Relaxed crystal structures

CaNiF6 (R-3), relaxed in r2SCAN:
{"group": "R-3", "cell": {"a": 5.028, "c": 13.987}, "sites": [["Ca", "3a", 0, 0, 0], ["Ni", "3b", 0, 0, 0.5], ["F", "18f", -0.0197, 0.2765, 0.5737]]}

SrSnF6 (R-3), relaxed in r2SCAN:
{"group": "R-3", "cell": {"a": 7.15, "c": 7.14}, "sites": [["Sr", "3a", 0, 0, 0], ["Sn", "3b", 0, 0, 0.5], ["F", "18f", 0.1733, 0.2397, 0.674]]}

TlAsF6 (R-3), relaxed in r2SCAN:
{"group": "R-3", "cell": {"a": 7.471, "c": 7.524}, "sites": [["Tl", "3a", 0, 0, 0], ["As", "3b", 0, 0, 0.5], ["F", "18f", 0.1534, 0.2118, 0.635]]}

PbTiF6 (R-3), relaxed in r2SCAN:
{"group": "R-3", "cell": {"a": 7.155, "c": 7.014}, "sites": [["Pb", "3a", 0, 0, 0], ["Ti", "3b", 0, 0, 0.5], ["F", "18f", 0.158, 0.2355, 0.6618]]}

PbSiF6 (R-3), relaxed in r2SCAN:
{"group": "R-3", "cell": {"a": 7.022, "c": 6.729}, "sites": [["Pb", "3a", 0, 0, 0], ["Si", "3b", 0, 0, 0.5], ["F", "18f", 0.1357, 0.2229, 0.649]]}
